Relaxed structures from a DFT study of Mg on Ga's site at the As core of the 30° Shockley partial in GaAs (F-43m)

They can include metastable forms and reference structures, such as a clean host or a free molecule. Learned potentials proposed many of the starting structures, and made any amorphous part.

The defect in the dipole's cell (As288Ga287Mg, charge -1), relaxed in r2SCAN:
576
Lattice="21.4436 -19.6645 0.9696 20.3312 19.6645 -0.8532 0 0 16.0337" pbc="T T T"
As 12.493 9.408 -0.357
Ga 28.723 10.228 -0.288
As 17.196 6.134 -0.184
As 24.151 6.123 -0.152
Ga 19.515 6.941 -0.151
Ga 26.457 6.938 -0.206
As 19.487 9.393 -0.163
As 26.427 9.388 -0.21
Ga 14.827 10.216 -0.231
Ga 21.803 10.204 -0.158
As 14.854 12.677 -0.204
Ga 24.109 13.468 -0.151
As 21.912 2.852 -0.072
Ga 17.259 3.684 -0.119
Ga 24.217 3.671 -0.098
As 21.8 12.654 -0.122
Ga 17.186 13.488 -0.131
As 24.127 15.911 -0.078
Ga 15.235 0.417 0.033
Ga 22.023 0.4 0.044
As 17.25 15.943 -0.044
Ga 19.583 16.777 -0.017
As 13.003 -0.455 0.101
Ga 26.858 -2.856 0.238
Ga 12.985 -2.916 0.268
As 29.293 -6.933 0.404
As 10.764 -3.915 0.447
As 31.641 -3.582 0.396
Ga 10.733 -6.315 0.452
Ga 31.621 -6.064 0.497
As 8.392 -7.006 0.595
Ga 6.085 -2.919 0.682
As 6.139 -0.498 0.816
Ga 33.998 -2.806 0.863
Ga 3.936 0.404 0.947
As 41.221 -0.425 1.105
Ga 38.935 0.41 1.164
As 4.253 2.859 1.225
As 34.16 -0.364 1.281
Ga 6.624 3.684 1.339
As 6.642 6.15 1.381
Ga 34.49 3.747 1.506
As 34.529 6.189 1.535
As 9.622 -0.617 1.647
Ga 8.986 6.937 1.565
Ga 11.329 10.262 1.62
As 11.424 2.8 1.7
As 32.19 2.995 1.675
As 13.691 6.134 1.725
Ga 29.909 6.997 1.67
As 29.893 9.435 1.691
Ga 13.729 3.673 1.796
Ga 27.679 3.68 1.85
As 27.622 6.135 1.789
Ga 16.016 6.947 1.805
As 16.001 9.405 1.786
As 22.964 9.391 1.842
Ga 18.326 10.215 1.839
Ga 25.274 10.209 1.803
As 25.27 12.658 1.833
As 18.432 2.858 1.91
As 25.381 2.857 1.91
Ga 20.743 3.672 1.92
As 20.68 6.125 1.862
Ga 22.993 6.939 1.853
As 18.34 12.671 1.876
Ga 20.66 13.489 1.894
As 23.217 -0.419 2.047
As 30.04 -0.407 1.954
Ga 11.778 0.363 2.027
Ga 25.517 0.404 2.009
As 20.712 15.944 1.978
Ga 23.031 16.779 1.959
As 16.277 -0.413 2.106
Ga 18.573 0.409 2.066
As 18.734 -16.79 2.212
Ga 21.05 -15.963 2.184
As 21.042 -3.685 2.188
Ga 16.404 -2.866 2.208
Ga 23.353 -2.87 2.192
As 21.112 -13.506 2.257
Ga 16.501 -12.67 2.313
Ga 23.436 -12.691 2.273
As 16.504 -10.22 2.333
As 23.453 -10.231 2.295
Ga 18.813 -9.406 2.292
Ga 25.776 -9.412 2.34
As 18.789 -6.953 2.271
As 25.766 -6.955 2.309
Ga 14.153 -6.154 2.343
Ga 21.101 -6.139 2.257
As 14.112 -3.701 2.294
As 28.05 -3.676 2.286
Ga 30.371 -2.819 2.322
Ga 28.092 -6.132 2.381
Ga 9.565 -2.974 2.356
Ga 32.168 0.655 2.377
As 30.451 -10.25 2.488
Ga 11.878 -9.438 2.462
As 11.86 -6.997 2.486
As 32.793 -6.927 2.537
Ga 7.237 -6.165 2.613
As 7.247 -3.725 2.663
Ga 35.136 -6.146 2.758
As 35.19 -3.689 2.844
Mg 7.513 0.429 2.776
Ga 37.547 -2.888 2.939
As 2.848 -0.423 2.979
Ga 0.565 0.413 3.037
As 37.788 -0.435 3.15
Ga 35.507 0.367 3.245
As 7.832 2.907 3.356
As 35.618 2.856 3.46
Ga 10.161 3.642 3.611
As 10.189 6.116 3.602
Ga 33.381 6.989 3.559
Ga 31.084 3.847 3.689
As 31.052 6.262 3.678
Ga 12.506 6.958 3.702
As 12.504 9.427 3.652
Ga 28.737 10.23 3.714
As 14.922 2.857 3.844
As 28.841 2.862 3.841
As 17.189 6.127 3.827
Ga 26.465 6.951 3.799
As 19.489 9.394 3.845
As 26.433 9.401 3.796
Ga 14.832 10.233 3.778
As 14.85 12.693 3.808
As 21.916 2.855 3.933
Ga 17.247 3.671 3.893
Ga 24.218 3.672 3.908
As 24.16 6.126 3.854
Ga 19.51 6.939 3.858
Ga 21.806 10.211 3.85
As 21.815 12.665 3.885
Ga 17.182 13.494 3.883
Ga 24.129 13.487 3.855
As 24.175 15.939 3.933
Ga 22.059 0.404 4.041
Ga 28.912 0.382 3.979
As 17.235 15.948 3.977
Ga 19.565 16.778 3.997
As 19.766 -0.417 4.061
As 26.626 -0.42 4.057
Ga 15.045 0.412 4.078
As 22.194 -16.788 4.181
Ga 17.582 -15.965 4.233
Ga 24.532 -15.97 4.196
As 17.575 -3.689 4.209
As 24.529 -3.69 4.22
Ga 19.876 -2.869 4.182
As 12.725 -0.433 4.177
As 17.644 -13.506 4.3
As 24.593 -13.507 4.278
Ga 19.956 -12.686 4.268
Ga 26.924 -12.682 4.346
As 19.968 -10.228 4.293
Ga 15.351 -9.411 4.347
Ga 22.285 -9.413 4.294
As 15.327 -6.963 4.332
As 22.266 -6.957 4.271
Ga 17.63 -6.141 4.275
Ga 24.586 -6.143 4.298
Ga 12.93 -2.88 4.287
Ga 26.847 -2.864 4.254
As 13.052 -10.241 4.433
As 26.951 -10.218 4.359
As 29.298 -6.928 4.412
As 31.658 -3.579 4.401
Ga 29.286 -9.402 4.465
Ga 10.666 -6.127 4.474
Ga 31.628 -6.062 4.503
As 10.624 -3.649 4.468
As 8.383 -6.988 4.596
Ga 6.152 -2.873 4.743
Ga 34.039 -2.843 4.855
As 6.35 -0.437 4.895
Ga 32.254 0.65 4.86
Ga 4.075 0.405 4.984
As 41.155 -0.423 5.131
Ga 38.869 0.414 5.204
As 4.263 2.875 5.222
As 34.377 -0.43 5.276
Ga 6.611 3.727 5.29
As 6.641 6.178 5.401
Ga 34.512 3.751 5.484
As 34.538 6.192 5.541
As 32.229 2.975 5.637
Ga 8.99 6.943 5.566
Ga 11.329 10.265 5.629
As 11.38 2.802 5.711
As 13.679 6.12 5.736
Ga 29.904 7.006 5.707
As 29.891 9.442 5.708
Ga 13.714 3.653 5.816
Ga 27.67 3.684 5.827
As 27.618 6.139 5.797
Ga 16.008 6.938 5.815
As 15.998 9.398 5.792
As 22.961 9.387 5.85
Ga 18.325 10.21 5.846
Ga 25.271 10.2 5.813
As 25.259 12.647 5.847
As 30.241 -0.349 5.948
As 18.436 2.858 5.914
As 25.374 2.857 5.919
Ga 20.746 3.671 5.926
As 20.681 6.124 5.868
Ga 22.993 6.936 5.857
As 18.342 12.666 5.881
Ga 20.663 13.488 5.898
As 16.299 -0.42 6.05
Ga 18.589 0.408 6.037
Ga 25.481 0.403 6.047
As 20.714 15.943 5.979
Ga 23.03 16.783 5.952
As 23.192 -0.422 6.073
As 18.719 -16.787 6.224
Ga 21.039 -15.96 6.193
As 21.039 -3.688 6.201
Ga 16.406 -2.872 6.201
Ga 23.349 -2.872 6.204
Ga 11.604 0.393 6.25
As 21.108 -13.502 6.266
Ga 16.508 -12.668 6.318
Ga 23.43 -12.682 6.278
As 16.507 -10.218 6.344
As 23.453 -10.223 6.302
Ga 18.815 -9.406 6.302
As 18.789 -6.953 6.283
As 25.775 -6.944 6.318
Ga 14.16 -6.16 6.337
Ga 21.1 -6.14 6.269
As 14.116 -3.709 6.27
As 28.073 -3.656 6.29
Ga 30.399 -2.782 6.32
Ga 11.877 -9.441 6.434
Ga 25.778 -9.403 6.351
As 11.863 -7 6.422
Ga 28.103 -6.118 6.388
As 30.453 -10.245 6.498
As 32.79 -6.924 6.55
Ga 7.232 -6.213 6.63
Ga 9.517 -2.997 6.604
As 7.225 -3.78 6.712
Ga 35.13 -6.142 6.779
As 35.174 -3.684 6.881
As 2.836 -0.415 6.941
Ga 37.526 -2.876 6.96
Ga 0.561 0.422 7.011
Ga 7.294 0.42 6.976
As 9.49 -0.604 7.249
As 37.705 -0.416 7.204
Ga 35.41 0.444 7.335
As 7.746 2.847 7.314
As 35.601 2.901 7.481
Ga 10.135 3.597 7.635
As 10.152 6.082 7.612
Ga 33.374 6.992 7.563
Ga 31.086 3.727 7.674
As 31.072 6.179 7.674
Ga 12.484 6.934 7.71
As 12.492 9.409 7.66
Ga 28.726 10.221 7.727
As 14.946 2.854 7.85
As 28.813 2.885 7.838
As 17.196 6.134 7.834
Ga 26.458 6.937 7.81
As 26.428 9.386 7.806
Ga 14.827 10.216 7.785
As 14.854 12.677 7.813
Ga 28.998 0.441 7.912
As 21.912 2.852 7.943
Ga 17.257 3.682 7.898
Ga 24.217 3.671 7.918
As 24.151 6.122 7.864
Ga 19.515 6.942 7.866
As 19.489 9.395 7.854
Ga 21.806 10.209 7.859
As 21.806 12.662 7.895
Ga 17.186 13.488 7.887
Ga 24.117 13.48 7.865
As 24.137 15.932 7.942
As 26.698 -0.408 8.032
As 17.247 15.944 7.974
Ga 19.578 16.778 8.002
As 12.958 -0.455 8.135
As 19.724 -0.416 8.076
Ga 15.205 0.413 8.058
Ga 22.024 0.4 8.059
As 22.193 -16.782 8.183
Ga 17.582 -15.96 8.249
Ga 24.529 -15.956 8.189
As 17.561 -3.687 8.218
As 24.54 -3.683 8.226
Ga 19.865 -2.868 8.19
As 17.642 -13.502 8.311
As 24.59 -13.497 8.283
Ga 19.955 -12.685 8.279
As 19.972 -10.228 8.302
Ga 22.288 -9.411 8.304
As 15.314 -6.962 8.341
As 22.273 -6.955 8.28
Ga 17.62 -6.14 8.284
Ga 24.592 -6.138 8.306
Ga 12.983 -2.916 8.288
Ga 26.859 -2.856 8.255
Ga 26.919 -12.674 8.36
As 13.031 -10.223 8.437
As 26.948 -10.214 8.374
Ga 15.34 -9.413 8.355
As 29.293 -6.929 8.423
As 31.64 -3.582 8.413
Ga 29.284 -9.403 8.475
Ga 10.731 -6.304 8.473
Ga 31.621 -6.063 8.515
As 10.754 -3.895 8.47
As 8.395 -7.013 8.607
Ga 6.103 -2.902 8.735
Ga 33.997 -2.805 8.879
As 6.13 -0.432 8.921
Ga 3.893 0.439 8.999
As 41.206 -0.424 9.131
Ga 38.923 0.412 9.186
As 4.219 2.884 9.235
As 34.157 -0.363 9.296
Ga 6.585 3.684 9.307
As 6.635 6.145 9.404
Ga 34.49 3.746 9.522
As 34.529 6.187 9.55
Ga 8.981 6.929 9.582
Ga 11.326 10.255 9.638
As 11.424 2.808 9.702
As 32.189 2.995 9.691
As 13.687 6.13 9.74
Ga 29.911 6.991 9.685
As 29.896 9.427 9.705
As 9.576 -0.623 9.776
Ga 13.738 3.672 9.814
As 27.623 6.133 9.805
Ga 16.014 6.945 9.823
As 15.999 9.402 9.803
Ga 25.273 10.202 9.819
As 18.433 2.857 9.925
As 25.381 2.856 9.926
Ga 20.744 3.671 9.936
Ga 27.679 3.678 9.866
As 20.68 6.124 9.878
Ga 22.992 6.937 9.869
As 22.962 9.389 9.859
Ga 18.325 10.214 9.856
As 18.339 12.669 9.893
As 25.265 12.651 9.85
Ga 20.66 13.488 9.911
As 30.039 -0.407 9.971
Ga 25.519 0.404 10.024
As 20.708 15.943 9.996
Ga 23.026 16.775 9.978
As 16.278 -0.417 10.115
As 23.219 -0.419 10.061
Ga 11.762 0.391 10.076
Ga 18.574 0.408 10.079
As 18.729 -16.789 10.231
Ga 21.044 -15.959 10.201
As 21.043 -3.687 10.203
Ga 16.409 -2.869 10.223
Ga 23.354 -2.87 10.208
As 21.108 -13.503 10.276
Ga 16.502 -12.672 10.329
Ga 23.429 -12.686 10.291
As 16.505 -10.222 10.348
As 23.45 -10.228 10.314
Ga 18.814 -9.408 10.307
As 18.791 -6.955 10.286
As 25.764 -6.951 10.331
Ga 21.102 -6.14 10.274
As 14.119 -3.707 10.306
As 28.049 -3.676 10.304
Ga 30.37 -2.819 10.34
Ga 25.773 -9.407 10.364
Ga 14.159 -6.161 10.357
Ga 28.091 -6.132 10.4
Ga 9.557 -3.015 10.407
Ga 32.166 0.655 10.394
As 30.447 -10.257 10.507
Ga 11.88 -9.447 10.474
As 11.867 -7.006 10.495
As 32.79 -6.933 10.555
Ga 7.238 -6.206 10.627
As 7.253 -3.765 10.681
Ga 35.132 -6.149 10.776
Ga 7.491 0.408 10.783
As 35.185 -3.692 10.862
Ga 37.54 -2.89 10.957
As 2.822 -0.426 11.006
Ga 0.541 0.418 11.064
As 37.776 -0.437 11.168
Ga 35.498 0.367 11.263
As 7.796 2.823 11.303
As 35.615 2.856 11.479
Ga 10.171 3.58 11.636
As 10.162 6.069 11.618
Ga 33.382 6.985 11.574
Ga 31.083 3.846 11.706
As 31.052 6.26 11.695
Ga 12.489 6.929 11.72
As 12.492 9.405 11.669
Ga 28.741 10.214 11.729
As 17.189 6.126 11.843
Ga 26.465 6.946 11.815
As 26.434 9.395 11.812
Ga 14.824 10.22 11.795
As 14.844 12.683 11.824
As 14.927 2.853 11.86
As 21.917 2.854 11.949
As 28.84 2.861 11.858
Ga 17.252 3.671 11.91
Ga 24.219 3.671 11.924
As 24.16 6.124 11.87
Ga 19.51 6.939 11.875
As 19.489 9.393 11.861
Ga 21.807 10.21 11.867
As 21.817 12.666 11.902
Ga 17.176 13.488 11.9
Ga 24.133 13.486 11.874
As 24.182 15.943 11.948
Ga 28.91 0.381 11.996
As 17.228 15.943 11.992
Ga 19.557 16.773 12.014
As 19.771 -0.418 12.072
As 26.624 -0.42 12.074
Ga 15.062 0.408 12.09
Ga 22.063 0.404 12.055
As 22.185 -16.784 12.201
Ga 24.519 -15.96 12.219
As 17.579 -3.692 12.225
As 24.528 -3.688 12.238
Ga 19.879 -2.87 12.197
As 12.745 -0.442 12.189
Ga 17.579 -15.965 12.253
As 17.641 -13.505 12.318
As 24.587 -13.502 12.299
Ga 19.952 -12.685 12.288
As 19.966 -10.228 12.311
Ga 22.283 -9.413 12.314
As 15.33 -6.967 12.347
As 22.265 -6.957 12.29
Ga 17.632 -6.143 12.291
Ga 24.583 -6.141 12.317
Ga 12.945 -2.892 12.3
Ga 26.846 -2.864 12.272
Ga 26.921 -12.691 12.369
As 13.053 -10.246 12.447
As 26.95 -10.225 12.38
Ga 15.352 -9.415 12.363
As 29.296 -6.933 12.43
As 31.656 -3.582 12.418
Ga 29.284 -9.408 12.485
Ga 10.678 -6.156 12.487
Ga 31.626 -6.066 12.52
As 10.646 -3.683 12.488
As 8.391 -7.008 12.61
Ga 6.175 -2.909 12.735
As 6.416 -0.448 12.833
Ga 34.036 -2.845 12.873
Ga 32.251 0.65 12.878
Ga 4.089 0.404 12.968
As 41.135 -0.426 13.149
Ga 38.854 0.415 13.221
As 4.255 2.863 13.237
As 34.373 -0.431 13.295
Ga 6.61 3.659 13.32
As 6.65 6.128 13.403
Ga 34.511 3.752 13.503
As 34.536 6.192 13.56
Ga 8.988 6.923 13.588
Ga 11.326 10.255 13.646
As 11.389 2.782 13.736
As 32.227 2.975 13.655
Ga 29.904 7.005 13.726
As 29.891 9.44 13.729
Ga 13.722 3.648 13.832
Ga 27.67 3.684 13.845
As 13.676 6.113 13.754
As 27.617 6.138 13.815
Ga 16.006 6.935 13.831
As 15.996 9.395 13.809
Ga 25.27 10.196 13.828
As 18.439 2.858 13.931
As 25.374 2.856 13.936
Ga 20.748 3.672 13.942
As 20.682 6.123 13.885
Ga 22.994 6.934 13.874
As 22.96 9.385 13.867
Ga 18.323 10.207 13.863
As 25.259 12.641 13.864
As 18.34 12.663 13.896
Ga 20.661 13.485 13.914
As 30.239 -0.35 13.965
Ga 18.602 0.408 14.048
As 20.713 15.939 13.991
Ga 23.03 16.778 13.971
As 16.317 -0.422 14.059
As 23.191 -0.421 14.091
Ga 25.48 0.403 14.064
As 18.717 -16.787 14.243
Ga 21.038 -15.959 14.217
As 21.038 -3.687 14.22
Ga 16.412 -2.874 14.216
Ga 23.348 -2.871 14.222
As 21.104 -13.502 14.285
Ga 16.506 -12.668 14.337
Ga 23.427 -12.684 14.303
As 23.452 -10.225 14.322
Ga 18.814 -9.406 14.321
As 18.787 -6.953 14.302
As 25.774 -6.946 14.335
Ga 21.098 -6.14 14.287
As 14.123 -3.714 14.287
As 28.072 -3.657 14.307
Ga 30.398 -2.783 14.338
Ga 11.639 0.372 14.255
As 16.505 -10.218 14.363
Ga 11.88 -9.451 14.45
Ga 25.777 -9.406 14.369
As 11.871 -7.015 14.438
Ga 14.163 -6.165 14.352
Ga 28.102 -6.119 14.405
As 30.45 -10.261 14.514
As 32.787 -6.932 14.566
Ga 7.235 -6.228 14.638
Ga 9.535 -3.03 14.607
As 7.236 -3.8 14.714
Ga 35.127 -6.147 14.796
As 35.172 -3.688 14.898
As 2.844 -0.421 14.931
Ga 37.524 -2.878 14.978
Ga 0.567 0.419 15.008
Ga 7.346 0.393 14.969
As 9.543 -0.639 15.197
As 37.701 -0.419 15.224
As 7.763 2.825 15.348
Ga 35.408 0.444 15.353
As 35.601 2.901 15.499
As 10.155 6.074 15.632
Ga 33.374 6.994 15.583
Ga 10.151 3.585 15.666
Ga 31.085 3.729 15.692
As 31.071 6.18 15.694
Ga 12.484 6.932 15.73
Ga 28.997 0.442 15.93
As 14.95 2.856 15.869
As 28.813 2.886 15.856
As 19.723 -0.415 16.095
As 26.697 -0.408 16.05
As 22.201 -16.787 16.2
Ga 24.543 -15.972 16.229
As 17.56 -3.685 16.239
As 24.539 -3.683 16.243
Ga 19.863 -2.866 16.209
Ga 17.581 -15.96 16.268
As 17.641 -13.502 16.329
As 24.595 -13.51 16.299
Ga 19.954 -12.685 16.299
As 19.971 -10.227 16.32
Ga 22.288 -9.411 16.322
As 22.272 -6.955 16.297
Ga 17.618 -6.139 16.303
Ga 24.591 -6.138 16.322
Ga 26.928 -12.695 16.368
As 26.952 -10.228 16.381
Ga 15.339 -9.411 16.375
As 15.312 -6.96 16.362
As 13.03 -10.222 16.459
Ga 29.284 -9.407 16.489
